Relaxed surfaces of Ti5CN3 (R3)

Miller indices refer to the conventional cell with roughly a = 8.0 Å, c = 36.7 Å. A slab's termination, or an adsorbate's site, needn't be the most stable one. Unless it was free, the lattice is the bulk crystal's, which may come from another functional.

A (3 -1 -2 10) slab (35 C, 105 N and 175 Ti atoms), relaxed in r2SCAN with the first 63 atoms held:
315
Lattice="15.2955 0 0 -4.1458 20.6567 0 0 0 23.3921" pbc="T T F"
Ti 2.907 0.579 11.615
Ti 5.863 1.182 11.603
Ti 8.757 17.088 11.599
N 7.617 0.002 11.704
C 13.494 1.173 11.693
N 1.171 1.77 11.677
N 4.094 2.346 11.726
Ti 11.775 2.361 11.708
N 7.027 2.935 11.702
Ti 14.652 2.858 11.665
Ti 2.386 3.49 11.702
Ti 5.259 4.107 11.723
C 12.92 4.131 11.692
Ti 8.143 4.733 11.681
N 3.474 5.309 11.688
Ti 11.173 5.401 11.696
N 6.441 5.898 11.691
Ti 14.073 5.894 11.702
Ti 1.775 6.492 11.715
N 9.357 6.489 11.727
Ti 4.64 7.063 11.686
C 12.327 7.073 11.689
Ti 7.589 7.611 11.714
N 2.882 8.234 11.684
Ti 10.566 8.231 11.664
N 5.841 8.847 11.698
Ti 13.427 8.871 11.685
Ti 1.174 9.508 11.697
Ti 4.044 10.021 11.719
C 11.697 10.022 11.715
N -0.596 10.63 11.677
Ti 6.946 10.688 11.697
N 2.291 11.234 11.699
Ti 9.964 11.241 11.668
Ti 12.87 11.738 11.711
N 5.248 11.799 11.696
Ti 0.558 12.355 11.659
N 8.167 12.366 11.713
Ti 3.563 12.931 11.683
C 11.132 12.974 11.7
Ti 9.338 14.153 11.715
N 4.648 14.748 11.69
Ti 12.251 14.822 11.666
N 7.563 15.342 11.703
Ti -0.045 15.38 11.664
C 10.537 15.935 11.699
Ti 2.953 15.999 11.691
N -1.78 16.518 11.673
N 1.121 17.09 11.704
N 4.064 17.698 11.696
Ti -0.655 18.287 11.706
N 6.981 18.285 11.714
Ti 2.282 18.903 11.711
C 9.954 18.884 11.685
Ti 5.185 19.39 11.677
N -2.38 19.479 11.665
Ti 8.26 20.006 11.722
N 0.53 20.072 11.714
Ti 0.013 0.002 11.781
Ti 8.676 1.741 11.781
Ti 6.417 13.591 11.753
Ti 5.848 16.508 11.793
Ti 11.707 17.717 11.761
C 9.321 6.47 7.347
C 8.733 9.415 7.341
C 8.157 12.388 7.337
C 6.989 18.304 7.32
C 10.525 0.588 7.368
N 13.545 1.148 7.376
N 1.149 1.736 7.407
Ti 8.739 1.717 7.435
N 4.073 2.349 7.446
N 6.973 2.961 7.384
C 9.941 3.519 7.378
N 12.947 4.128 7.403
N 0.55 4.703 7.396
N 3.504 5.286 7.391
N 12.346 7.114 7.367
N -0.029 7.651 7.414
N 2.909 8.272 7.396
N -0.646 10.592 7.406
N 2.297 11.212 7.448
N 5.187 11.803 7.363
N -1.234 13.564 7.399
N 1.742 14.174 7.424
C 7.521 15.338 7.377
N 10.575 15.943 7.359
N -1.814 16.566 7.395
N 1.119 17.119 7.438
N 4.027 17.658 7.392
N 0.469 20.047 7.413
N 3.422 20.639 7.372
Ti 11.701 2.376 7.515
Ti 8.26 4.593 7.54
Ti 11.201 5.299 7.522
Ti 7.66 7.662 7.522
Ti 10.51 8.136 7.489
Ti 9.823 11.178 7.456
Ti -2.197 11.825 7.544
Ti 6.42 13.525 7.511
Ti 9.255 14.218 7.496
Ti 5.832 16.633 7.484
Ti 8.71 17.037 7.512
Ti 8.072 20.144 7.472
Ti 15.248 0.16 7.552
Ti 2.983 0.682 7.59
Ti 5.892 1.151 7.594
Ti 14.66 3.001 7.579
Ti 2.277 3.582 7.584
Ti 5.177 3.99 7.575
Ti -1.159 5.87 7.551
Ti 1.666 6.472 7.568
Ti 4.428 7.022 7.588
Ti -1.681 8.711 7.569
Ti 1.129 9.402 7.605
Ti 3.943 10.111 7.579
Ti 6.963 10.728 7.56
Ti 0.568 12.403 7.605
Ti 3.426 12.915 7.593
Ti -2.935 14.887 7.565
Ti -0.067 15.323 7.587
Ti 2.784 16.013 7.583
Ti 11.738 17.629 7.576
Ti -0.547 18.219 7.588
Ti 2.295 18.908 7.574
Ti 5.18 19.47 7.56
Ti 10.548 0.572 9.541
Ti 9.969 3.564 9.545
N -1.768 8.829 9.55
Ti 8.749 9.415 9.485
C 9.95 11.205 9.532
N 12.921 11.802 9.533
Ti -1.225 13.58 9.542
Ti 1.74 14.178 9.544
C 9.333 14.152 9.548
C 8.166 20.069 9.547
N 2.905 0.573 9.58
N 5.841 1.172 9.575
Ti 13.42 1.204 9.581
Ti 1.169 1.825 9.604
Ti 4.06 2.35 9.623
C 11.683 2.351 9.581
Ti 6.997 2.968 9.598
N 14.687 2.97 9.556
N 2.302 3.551 9.594
N 5.247 4.107 9.573
Ti 12.857 4.066 9.6
Ti 0.566 4.715 9.581
N 8.176 4.683 9.565
Ti 3.521 5.286 9.597
C 11.145 5.299 9.554
Ti 6.427 5.919 9.609
Ti 9.355 6.475 9.599
N 4.66 7.078 9.573
Ti 12.262 7.126 9.569
Ti -0.007 7.646 9.593
N 7.579 7.659 9.561
C 10.538 8.247 9.551
Ti 2.92 8.28 9.601
N 1.126 9.434 9.591
N 4.048 10.03 9.579
Ti 11.695 10.04 9.623
Ti -0.639 10.6 9.62
N 6.978 10.613 9.585
Ti 2.29 11.232 9.628
Ti 5.217 11.762 9.563
Ti 8.24 12.33 9.599
N 0.537 12.405 9.611
N 3.463 12.975 9.601
Ti 11.141 12.972 9.643
N 12.322 14.748 9.559
N -0.046 15.333 9.607
Ti 7.608 15.345 9.591
N 2.885 15.937 9.59
Ti 10.504 15.86 9.556
Ti -1.776 16.49 9.599
Ti 1.125 17.085 9.633
C 8.753 17.11 9.555
Ti 4.021 17.723 9.578
N -0.632 18.299 9.582
Ti 7.01 18.372 9.587
N 2.294 18.891 9.573
Ti 9.895 18.874 9.561
Ti -2.367 19.472 9.593
N 5.213 19.477 9.588
Ti 0.52 20.059 9.615
Ti 3.464 20.627 9.608
Ti 5.852 8.823 9.662
Ti 4.553 14.732 9.653
Ti 12.929 4.116 13.735
Ti 2.894 8.272 13.74
Ti 5.854 8.858 13.728
C 15.294 -0.002 13.837
Ti 10.561 0.585 13.836
Ti 13.493 1.182 13.818
Ti 1.108 1.832 13.787
N 8.81 1.763 13.796
Ti 4.095 2.404 13.808
N 11.702 2.35 13.824
C 14.679 2.949 13.84
Ti 7.078 2.976 13.779
N 2.347 3.541 13.807
N 5.276 4.126 13.803
N 8.216 4.711 13.809
Ti 3.475 5.311 13.788
N 11.129 5.306 13.84
Ti 6.452 5.914 13.808
C 14.101 5.904 13.825
Ti 9.346 6.444 13.767
N 1.755 6.497 13.812
Ti 12.4 7.031 13.824
N 4.674 7.085 13.831
N 7.614 7.677 13.811
C 13.482 8.849 13.834
N 1.147 9.462 13.827
N 4.086 10.021 13.845
Ti 11.763 10.047 13.819
Ti -0.658 10.543 13.774
N 7.012 10.615 13.81
Ti 2.354 11.189 13.815
C -2.37 11.806 13.838
Ti 5.247 11.778 13.821
Ti 8.145 12.396 13.779
N 3.471 12.999 13.809
Ti 11.188 13.05 13.804
Ti -1.187 13.553 13.837
N 6.428 13.579 13.814
N 9.362 14.149 13.85
Ti 1.712 14.162 13.831
C -2.938 14.742 13.832
Ti 4.618 14.743 13.755
Ti 7.593 15.31 13.821
N 2.88 15.905 13.802
Ti 10.58 15.899 13.798
Ti -1.853 16.544 13.808
N 5.811 16.508 13.816
Ti 1.16 17.141 13.805
Ti 4.039 17.688 13.799
N -0.604 18.274 13.814
Ti 6.97 18.31 13.791
N 2.301 18.881 13.811
Ti 9.973 18.921 13.806
Ti -2.405 19.421 13.833
N 5.238 19.455 13.81
Ti 0.551 20.001 13.782
N 8.162 20.048 13.837
Ti 3.522 20.631 13.781
Ti 9.984 3.549 13.867
Ti 0.55 4.73 13.88
Ti 0 7.678 13.887
Ti 8.718 9.432 13.864
C 11.706 17.694 13.856
Ti 5.993 1.193 15.775
Ti 8.772 1.759 15.795
Ti 11.651 2.257 15.831
Ti 2.31 3.578 15.841
Ti 5.361 4.178 15.797
Ti 8.205 4.685 15.821
Ti 11.033 5.421 15.825
Ti 4.724 6.928 15.824
Ti 7.756 7.617 15.805
Ti 7.141 10.721 15.817
Ti 3.46 13.011 15.806
Ti 6.403 13.594 15.815
Ti 9.317 14.006 15.825
Ti 2.877 15.899 15.81
Ti 5.808 16.511 15.79
Ti -0.631 18.171 15.839
Ti 2.43 18.805 15.817
Ti 5.258 19.466 15.811
Ti 8.092 20.1 15.829
Ti 0.033 0.081 15.88
Ti 2.9 0.554 15.861
Ti -0.548 2.877 15.904
Ti -1.164 6.009 15.911
Ti 1.725 6.415 15.858
Ti 10.54 8.32 15.854
Ti 13.428 8.851 15.885
Ti 1.041 9.553 15.854
Ti 4.067 10.209 15.852
Ti 9.985 11.145 15.852
Ti 12.895 11.774 15.872
Ti 0.582 12.448 15.929
Ti -2.861 14.664 15.912
Ti 0.034 15.317 15.924
Ti 8.578 17.049 15.859
Ti -3.476 17.729 15.927
N 10.552 0.58 15.961
N 13.461 1.168 16.043
C 1.211 1.766 16.032
N 7.014 2.932 15.996
N 10.013 3.544 15.977
C 0.566 4.721 16.034
N 3.556 5.308 16.011
N 6.447 5.929 15.991
N 9.382 6.487 15.969
N 12.296 7.04 16.021
C 0.016 7.683 16.04
N 8.753 9.434 16.019
N 11.696 10.024 16.024
C -0.614 10.639 16.011
N 2.351 11.199 16.014
N 5.269 11.767 15.994
N 8.188 12.392 15.978
N 11.092 13.009 16.005
C -1.191 13.573 16.031
N 1.771 14.171 16.019
N 4.66 14.749 15.959
N 7.611 15.331 16.009
N 1.18 17.141 16.015
N 4.081 17.693 15.963
N 7.025 18.287 16.004
N 3.441 20.639 15.982
C -1.804 16.514 16.053
C -2.357 19.47 16.067

A (2-1-16) slab (28 C, 84 N and 140 Ti atoms), relaxed in r2SCAN with the first 94 atoms held:
252
Lattice="13.7927 0 0 4.5976 14.5882 0 0 0 27.9403" pbc="T T F"
Ti 11.494 3.172 11.569
Ti 11.733 6.151 11.629
N 14.118 13.464 11.64
N 9.84 1.832 11.749
Ti 12.109 9.177 11.717
C 10.175 4.844 11.841
Ti 12.431 12.219 11.843
Ti 8.539 3.494 11.928
N 10.517 7.86 11.909
Ti 8.24 0.537 12.026
N 10.855 10.795 12.032
N 11.167 13.782 12.123
N 6.896 2.15 12.234
Ti 8.859 6.486 12.19
Ti 9.195 9.456 12.227
C 7.221 5.164 12.303
Ti 9.499 12.439 12.332
Ti 5.311 0.766 12.376
N 7.549 8.166 12.379
Ti 5.662 3.88 12.521
N 7.873 11.115 12.523
Ti 6.231 9.778 12.614
N 8.203 14.095 12.608
Ti 5.93 6.839 12.684
Ti 6.55 12.777 12.7
C 4.269 5.46 12.786
N 4.598 8.472 12.868
Ti 2.299 1.029 12.965
Ti 2.636 4.172 12.993
Ti 3.026 7.065 13.031
N 4.942 11.429 13.008
N 5.264 14.402 13.08
Ti 3.347 10.14 13.17
Ti 13.1 1.412 13.35
C 15.104 5.79 13.263
Ti 17.426 13.063 13.29
N 15.753 11.718 13.45
N 11.494 0.135 13.547
Ti 13.384 4.5 13.473
Ti 13.793 7.412 13.558
N 11.819 3.089 13.679
C 12.156 6.097 13.735
Ti 14.133 10.448 13.667
Ti 14.453 13.351 13.731
Ti 10.23 1.736 13.847
Ti 10.533 4.762 13.898
N 12.822 12.022 13.918
N 8.538 0.437 14.031
Ti 10.794 7.68 14.022
Ti 11.111 10.77 14.136
C 9.195 6.37 14.237
Ti 11.494 13.658 14.241
Ti 7.138 2.037 14.327
N 9.519 9.416 14.298
Ti 7.52 5.08 14.388
N 9.822 12.347 14.418
N 5.582 0.747 14.506
Ti 7.932 7.998 14.51
N 5.927 3.698 14.614
Ti 8.24 11.029 14.559
C 6.245 6.707 14.7
Ti 8.605 14.064 14.676
Ti 4.255 2.391 14.852
Ti 4.598 5.345 14.905
N 2.624 1.049 14.976
Ti 4.837 8.325 14.965
N 2.943 4.005 15.085
Ti 5.212 11.351 15.053
C 3.279 7.017 15.177
N 3.621 10.033 15.245
Ti 5.535 14.392 15.179
Ti 15.435 5.667 15.264
Ti 1.344 2.711 15.362
N 17.752 12.968 15.368
N 13.465 1.367 15.459
Ti 15.755 8.659 15.526
N 13.793 4.323 15.571
C 14.118 7.337 15.639
Ti 16.091 11.629 15.563
Ti 11.798 0.024 15.668
Ti 12.207 2.939 15.713
N 14.445 10.34 15.716
N 10.502 1.68 15.944
Ti 12.558 6.053 15.857
N 14.77 13.288 15.859
Ti 8.849 0.362 16.036
Ti 12.826 9.012 16.02
Ti 13.127 11.952 15.95
C 11.165 7.633 16.122
N 11.494 10.645 16.204
Ti 9.195 3.202 16.301
Ti 9.532 6.346 16.33
N 11.838 13.602 16.344
Ti 9.922 9.238 16.367
Ti 10.528 3.471 7.378
N 12.779 10.761 7.371
C 9.063 2.154 7.513
N 9.394 5.104 7.581
Ti 10.903 6.468 7.645
Ti 7.398 0.833 7.746
N 9.721 8.072 7.687
Ti 11.377 9.453 7.703
Ti 11.649 12.276 7.815
C 6.152 2.391 7.916
Ti 7.823 3.708 7.939
N 10.082 11.027 7.879
N 10.472 13.991 7.861
Ti 8.207 6.734 8.09
Ti 8.572 9.729 8.195
Ti 4.573 0.995 8.335
N 7.189 11.283 8.288
Ti 8.816 12.668 8.273
N 7.513 14.265 8.35
C 3.244 2.671 8.429
Ti 4.797 3.964 8.364
N 3.637 5.71 8.523
Ti 5.127 7.023 8.536
N 3.989 8.64 8.647
Ti 1.671 1.302 8.668
Ti 5.531 10.065 8.661
Ti 5.959 12.986 8.747
N 4.287 11.618 8.791
N 18.354 14.571 8.826
C 14.136 2.964 8.913
Ti 1.962 4.315 8.862
N 14.476 6.012 9.021
Ti 2.313 7.306 9.014
N 14.823 8.944 9.132
Ti 16.432 10.263 9.104
Ti 13.551 10.582 9.125
Ti 13.222 7.63 9.242
N 15.173 11.949 9.197
Ti 16.878 13.143 9.193
Ti 12.661 1.654 9.25
C 11.168 3.222 9.307
Ti 12.874 4.662 9.267
N 11.499 6.308 9.508
Ti 9.51 1.966 9.588
Ti 13.845 13.388 9.641
Ti 9.896 4.896 9.733
N 11.859 9.279 9.653
N 12.172 12.231 9.742
C 8.187 3.587 9.931
Ti 10.237 7.963 9.859
Ti 10.548 10.898 10.001
Ti 10.8 13.883 10.043
Ti 6.472 2.309 10.163
Ti 6.868 5.222 10.222
N 8.864 9.596 10.159
N 9.179 12.568 10.228
N 4.899 0.93 10.332
Ti 7.231 8.284 10.338
C 5.225 3.92 10.399
Ti 7.55 11.21 10.464
Ti 3.605 2.584 10.579
N 5.913 9.873 10.605
Ti 7.897 14.194 10.554
Ti 3.884 5.505 10.714
N 6.236 12.853 10.701
Ti 4.208 8.589 10.836
C 2.283 4.194 10.9
Ti 4.602 11.491 10.948
N 2.597 7.241 10.967
Ti 4.897 14.483 11.025
Ti 14.421 2.915 11.07
N 16.713 10.18 11.09
Ti 14.812 5.819 11.191
N 17.094 13.149 11.176
N 12.828 1.533 11.259
C 13.132 4.541 11.326
Ti 15.097 8.861 11.256
Ti 15.484 11.864 11.376
Ti 11.147 0.23 11.505
N 7.564 1.972 16.446
Ti 10.217 12.281 16.47
Ti 5.943 0.66 16.591
C 8.221 7.97 16.63
Ti 6.226 3.578 16.662
Ti 6.516 6.682 16.789
N 8.845 13.894 16.773
N 4.592 2.3 16.882
Ti 6.933 9.607 16.899
Ti 2.938 0.921 16.999
N 4.947 5.259 17.008
Ti 7.205 12.554 16.969
C 5.278 8.295 17.082
Ti 3.312 3.922 17.162
Ti 3.652 6.948 17.235
N 5.931 14.192 17.237
Ti 3.91 9.869 17.349
N 1.658 2.579 17.351
Ti 4.244 12.914 17.432
Ti 13.812 1.235 17.514
Ti 14.098 4.212 17.609
C 16.108 8.545 17.581
N 16.439 11.576 17.64
Ti 14.43 7.253 17.715
N 16.764 14.513 17.726
N 12.511 2.902 17.823
Ti 14.835 10.183 17.83
N 12.827 5.858 17.927
Ti 15.125 13.196 17.923
Ti 10.904 1.605 17.971
C 13.148 8.888 18.03
Ti 11.155 4.551 18.119
Ti 11.49 7.523 18.198
N 9.518 3.206 18.306
N 9.846 6.158 18.433
Ti 11.709 10.521 18.364
Ti 11.946 13.539 18.392
Ti 7.768 1.994 18.644
C 10.159 9.205 18.626
N 10.462 12.233 18.578
N 6.204 0.54 18.709
Ti 8.162 4.893 18.715
Ti 8.503 7.851 18.682
Ti 9.116 13.808 18.732
N 6.517 3.536 18.842
Ti 8.775 10.911 18.798
Ti 4.863 2.187 18.861
Ti 5.304 5.089 18.941
N 6.831 6.48 18.969
Ti 5.669 8.253 19.129
C 7.219 9.526 19.067
N 7.558 12.516 19.147
N 3.276 0.856 19.174
Ti 5.932 11.201 19.238
Ti 6.248 14.09 19.211
Ti 1.967 2.488 19.3
N 3.621 3.845 19.333
Ti 2.29 5.294 19.457
N 0.384 1.167 19.649
Ti 16.45 8.552 19.627
C 4.292 9.803 19.563
Ti 16.835 11.42 19.616
N 4.604 12.82 19.625
Ti 17.229 14.509 19.687
Ti 12.856 2.822 19.787
N 14.5 4.149 19.796
Ti 13.118 5.697 19.889
Ti 13.485 8.759 20.027
C 15.163 10.116 20.04
Ti 13.774 11.591 20.141
Ti 9.717 0.229 20.181
N 11.301 1.435 20.168
Ti 9.955 2.985 20.219
N 11.552 4.434 20.221
Ti 10.363 5.997 20.352
N 11.905 7.351 20.376
N 8.573 1.636 20.451
C 12.247 10.277 20.48
Ti 10.763 8.964 20.566

A (2-1-16) slab (28 C, 84 N and 140 Ti atoms), relaxed in r2SCAN with the first 91 atoms held:
252
Lattice="13.7927 0 0 4.5976 14.5882 0 0 0 27.8924" pbc="T T F"
N 7.549 3.819 11.55
Ti 9.908 11.007 11.547
N 7.873 6.768 11.694
Ti 10.26 14.121 11.691
Ti 6.231 5.431 11.785
N 8.203 9.748 11.778
Ti 5.93 2.492 11.855
Ti 6.55 8.43 11.87
C 4.269 1.113 11.957
N 4.598 4.125 12.038
Ti 6.896 11.27 12.135
Ti 3.026 2.718 12.201
N 4.942 7.082 12.179
Ti 7.234 14.414 12.164
Ti 3.347 5.793 12.34
N 5.264 10.055 12.25
C 1.312 1.443 12.434
Ti 3.633 8.716 12.46
Ti 3.905 11.654 12.52
Ti 13.384 0.153 12.643
N 15.753 7.371 12.62
Ti 13.793 3.066 12.728
N 16.091 10.376 12.718
Ti 14.133 6.101 12.837
N 16.416 13.33 12.849
C 12.156 1.75 12.906
Ti 14.453 9.004 12.902
Ti 14.828 11.977 13.017
Ti 10.533 0.415 13.069
N 12.822 7.675 13.089
Ti 10.794 3.333 13.193
N 13.136 10.678 13.201
Ti 11.111 6.423 13.307
C 9.195 2.023 13.408
Ti 11.494 9.312 13.411
N 9.519 5.069 13.468
Ti 11.735 12.278 13.497
Ti 7.52 0.734 13.558
N 9.822 8 13.588
Ti 7.932 3.651 13.681
Ti 8.24 6.682 13.729
N 10.179 10.988 13.676
Ti 8.605 9.718 13.846
N 10.525 13.94 13.784
C 6.245 2.36 13.87
Ti 8.853 12.632 14.022
Ti 4.598 0.998 14.075
Ti 4.837 3.978 14.135
N 7.221 11.291 14.147
Ti 5.212 7.004 14.223
C 3.279 2.671 14.347
Ti 5.535 10.045 14.349
N 7.541 14.247 14.256
Ti 1.643 1.32 14.435
N 3.621 5.686 14.415
N 3.959 8.621 14.539
Ti 5.942 12.952 14.532
N 4.27 11.609 14.629
Ti 1.962 4.312 14.696
Ti 2.299 7.282 14.733
N 4.598 14.565 14.741
C 14.118 2.99 14.809
Ti 16.396 10.266 14.838
N 14.445 5.993 14.886
Ti 16.805 13.181 14.883
Ti 12.558 1.706 15.027
N 14.77 8.941 15.03
Ti 13.127 7.605 15.121
N 15.099 11.921 15.115
Ti 12.826 4.665 15.191
Ti 13.446 10.604 15.206
C 11.165 3.287 15.293
N 11.494 6.299 15.374
Ti 9.532 1.999 15.5
Ti 9.922 4.891 15.537
N 11.838 9.255 15.515
Ti 13.793 13.443 15.471
N 12.161 12.229 15.586
Ti 10.244 7.967 15.676
C 8.208 3.616 15.77
Ti 10.53 10.89 15.796
Ti 10.802 13.827 15.856
Ti 6.488 2.327 15.979
N 8.857 9.545 15.956
Ti 6.896 5.239 16.064
N 9.195 12.55 16.054
N 4.922 0.916 16.185
C 5.26 3.923 16.242
Ti 7.237 8.274 16.173
Ti 7.556 11.177 16.238
Ti 7.931 14.151 16.353
Ti 8.506 8.301 7.428
N 7.046 7.062 7.516
N 7.442 9.946 7.513
Ti 9.294 14.334 7.549
Ti 8.97 11.224 7.564
C 7.842 12.926 7.564
N 3.583 1.365 7.702
Ti 4.999 2.771 7.701
N 3.895 4.335 7.81
Ti 5.496 5.805 7.843
Ti 6.166 11.565 7.88
N 4.205 7.295 7.981
Ti 5.833 8.696 7.966
N 4.475 10.262 7.996
Ti 6.49 14.567 8.042
C 4.882 13.241 8.082
N 0.631 1.679 8.206
Ti 2.201 2.987 8.209
N 14.761 4.614 8.298
Ti 2.569 5.939 8.307
N 15.093 7.604 8.388
Ti 3.021 8.839 8.375
Ti 17.177 11.945 8.429
Ti 12.824 0.354 8.514
C 15.726 13.52 8.528
N 11.451 1.989 8.649
Ti 13.177 3.318 8.634
N 11.847 4.916 8.788
Ti 13.483 6.188 8.756
Ti 9.954 0.551 8.934
N 12.159 7.882 8.871
Ti 13.791 8.993 8.852
Ti 14.145 12.279 8.882
C 12.823 13.835 9.006
Ti 10.361 3.649 9.118
Ti 10.613 6.498 9.231
Ti 10.799 9.414 9.224
N 8.922 5.153 9.258
N 9.193 8.141 9.306
Ti 6.922 0.848 9.361
Ti 11.128 12.534 9.371
Ti 7.306 3.969 9.501
N 9.539 11.14 9.459
C 9.878 14.165 9.516
Ti 7.614 6.78 9.576
Ti 7.888 9.81 9.71
Ti 8.222 12.828 9.74
N 5.93 5.516 9.763
Ti 3.885 1.177 9.882
N 6.208 8.513 9.899
Ti 4.215 4.236 9.989
Ti 4.587 7.163 10.127
C 6.877 14.429 10.071
N 2.583 2.894 10.152
Ti 4.863 10.163 10.209
Ti 5.214 13.155 10.233
N 2.93 5.838 10.277
Ti 1.027 1.464 10.367
N 3.282 8.818 10.354
N 17.4 11.791 10.436
C 13.131 0.204 10.52
Ti 15.108 4.531 10.461
Ti 15.455 7.513 10.562
Ti 15.73 10.474 10.682
Ti 11.753 1.804 10.828
N 14.112 9.131 10.819
Ti 16.088 13.43 10.753
N 14.436 12.091 10.895
C 10.178 0.499 10.995
Ti 12.18 4.834 10.951
Ti 12.453 7.834 11.05
N 10.539 3.514 11.091
Ti 13.139 13.735 11.119
N 10.84 6.451 11.212
Ti 12.843 10.777 11.206
N 11.16 9.428 11.261
Ti 8.85 2.128 11.355
Ti 9.207 5.111 11.434
N 11.484 12.393 11.379
C 7.22 0.816 11.455
Ti 9.49 8.097 11.464
Ti 3.646 2.593 16.415
N 5.932 9.85 16.448
Ti 3.907 5.51 16.528
Ti 4.238 8.589 16.607
N 6.241 12.83 16.553
Ti 4.605 11.482 16.693
C 2.304 4.203 16.759
N 2.65 7.227 16.81
Ti 4.897 14.467 16.792
Ti 14.418 2.911 16.91
N 16.746 10.175 16.898
Ti 14.815 5.841 16.996
N 17.086 13.154 16.998
N 12.809 1.52 17.118
Ti 15.147 8.852 17.062
C 13.144 4.543 17.218
Ti 15.461 11.851 17.151
Ti 11.161 0.213 17.29
Ti 11.485 3.186 17.385
Ti 11.752 6.155 17.456
N 14.14 13.466 17.451
N 9.85 1.831 17.58
Ti 12.123 9.157 17.551
Ti 12.477 12.179 17.624
C 10.18 4.838 17.697
N 10.525 7.837 17.745
Ti 8.234 0.52 17.786
Ti 8.545 3.515 17.777
N 10.864 10.799 17.839
N 11.193 13.784 17.918
Ti 8.881 6.481 18.016
Ti 9.203 9.432 18.008
N 6.886 2.137 18.101
Ti 9.521 12.469 18.116
Ti 5.29 0.778 18.207
C 7.198 5.212 18.171
N 7.547 8.161 18.264
N 7.883 11.114 18.361
Ti 5.661 3.933 18.501
Ti 6.163 9.777 18.502
N 8.188 14.109 18.469
Ti 6.466 12.769 18.597
Ti 2.175 0.972 18.715
C 4.211 5.479 18.703
Ti 2.604 4.224 18.813
Ti 5.866 6.893 18.76
Ti 2.975 7.086 18.781
N 4.518 8.517 18.754
N 4.903 11.423 18.845
Ti 3.329 10.186 18.869
Ti 17.38 13.065 18.973
N 5.21 14.399 18.994
Ti 13.028 1.376 19.094
Ti 13.4 4.501 19.242
C 15.118 5.797 19.211
Ti 13.798 7.388 19.295
Ti 14.154 10.496 19.336
N 15.77 11.68 19.338
N 11.491 0.094 19.388
Ti 14.455 13.331 19.418
Ti 10.22 1.641 19.54
N 11.831 3.039 19.578
Ti 10.612 4.786 19.713
C 12.202 6.114 19.658
Ti 10.832 7.725 19.75
Ti 11.187 10.773 19.797
N 12.886 11.961 19.805
N 8.609 0.404 19.88
Ti 11.604 13.626 19.878
Ti 7.113 1.954 20.063
C 9.307 6.408 20.111
N 9.641 9.423 20.213
Ti 8.419 10.992 20.24
N 9.928 12.327 20.242
N 5.716 0.574 20.29
Ti 7.534 5.163 20.296
Ti 8.014 8.021 20.258
N 6.369 3.62 20.371
Ti 8.828 13.968 20.363
C 6.523 6.798 20.599

A (10-14) slab (14 C, 42 N and 70 Ti atoms), relaxed in r2SCAN with the first 48 atoms held:
126
Lattice="7.9632 0 0 0 15.2955 0 0 0 25.5511" pbc="T T F"
N 6.256 5.248 10.819
Ti 6.311 12.87 10.85
Ti 6.801 9.964 10.941
N 6.799 2.291 10.973
Ti 7.327 6.946 11.116
N 7.387 14.7 11.112
Ti 0 4.044 11.315
C 0 11.697 11.311
Ti 0.501 1.174 11.431
N 1.137 5.841 11.608
Ti 1.118 13.427 11.59
Ti 1.74 10.566 11.74
N 1.732 2.882 11.759
Ti 2.324 7.589 11.954
Ti 2.86 4.64 12.073
C 2.849 12.327 12.073
Ti 3.402 1.775 12.253
N 3.401 9.357 12.265
N 3.982 6.441 12.388
Ti 3.982 14.073 12.4
N 4.549 3.474 12.543
Ti 4.458 11.173 12.526
Ti 5.107 8.143 12.69
Ti 5.698 5.259 12.897
C 5.684 12.92 12.861
Ti 6.299 2.386 13.042
N 6.833 7.027 13.189
Ti 6.918 14.652 13.174
Ti 7.385 11.775 13.349
N 7.395 4.094 13.37
N 0 1.171 13.477
Ti 0.586 5.863 13.562
Ti 0 8.676 13.584
Ti 1.164 2.907 13.735
C 0.571 13.494 13.651
Ti 1.677 0.013 14.048
N 1.697 7.617 13.974
N 2.26 4.676 14.14
Ti 2.32 12.406 14.165
N 2.844 1.766 14.251
Ti 2.927 9.331 14.286
Ti 3.387 6.427 14.449
C 3.412 14.099 14.429
Ti 3.982 3.49 14.608
N 3.982 11.127 14.616
Ti 4.516 0.557 14.814
N 4.552 8.21 14.756
Ti 5.166 12.903 14.826
C 2.036 8.763 7.311
Ti 2.006 1.168 7.603
N 2.991 2.815 7.729
Ti 2.99 10.473 7.703
Ti 2.495 13.557 7.736
N 3.511 15.243 7.817
Ti 3.472 7.657 7.865
N 4.015 12.345 7.912
Ti 4.007 4.392 8.137
C 4.627 9.339 8.086
Ti 4.617 1.639 8.306
N 5.721 3.485 8.421
Ti 5.14 14.12 8.41
Ti 5.672 11.192 8.547
N 6.304 0.532 8.586
Ti 6.3 8.253 8.744
N 6.83 12.931 8.739
Ti 6.882 5.177 8.919
C 7.362 9.939 8.915
Ti 7.292 2.302 9.034
N 7.892 6.953 9.042
Ti 1.167 8.729 9.081
Ti 7.859 14.651 9.098
N 0.523 4.088 9.238
Ti 0.491 11.702 9.262
N 1.131 1.156 9.383
N 1.729 13.516 9.53
Ti 1.638 5.848 9.624
Ti 2.159 2.983 9.685
C 2.26 10.514 9.661
N 2.832 7.57 9.813
Ti 2.815 15.268 9.921
N 3.395 4.644 10.031
Ti 3.355 12.233 10.028
Ti 3.971 9.346 10.225
Ti 4.479 6.412 10.384
C 5.123 11.136 10.502
Ti 5.137 3.535 10.553
Ti 5.69 0.552 10.698
N 5.712 8.177 10.667
N 5.124 5.276 14.908
N 5.673 2.342 15.032
Ti 5.692 9.979 15.096
Ti 6.222 7.091 15.173
C 6.243 14.68 15.23
Ti 6.807 4.079 15.365
N 6.837 11.699 15.38
Ti 7.334 1.106 15.493
N 7.42 8.788 15.535
Ti 7.957 13.487 15.671
Ti 0.581 10.526 15.935
C 1.146 0.01 16.064
Ti 1.248 7.717 16.122
Ti 1.862 4.695 16.183
Ti 2.387 1.773 16.339
N 1.741 12.285 16.276
N 2.343 9.371 16.351
N 2.86 6.427 16.517
Ti 3.409 11.013 16.524
Ti 2.819 14.138 16.481
N 3.454 3.557 16.703
Ti 4.044 8.202 16.701
Ti 4.526 5.348 16.803
C 3.973 0.582 16.891
Ti 5.119 2.31 17.002
N 5.092 10.005 17.149
Ti 5.727 14.74 17.242
N 5.637 7.002 17.328
Ti 6.263 11.689 17.308
Ti 6.859 8.812 17.437
Ti 7.878 2.914 17.642
Ti 7.292 5.995 17.631
C 6.801 1.183 17.674
N 7.318 13.483 17.82
N 0.316 7.49 17.883
N 7.841 10.649 17.854
Ti 0.434 15.245 17.947
Ti 0.908 12.29 18.068
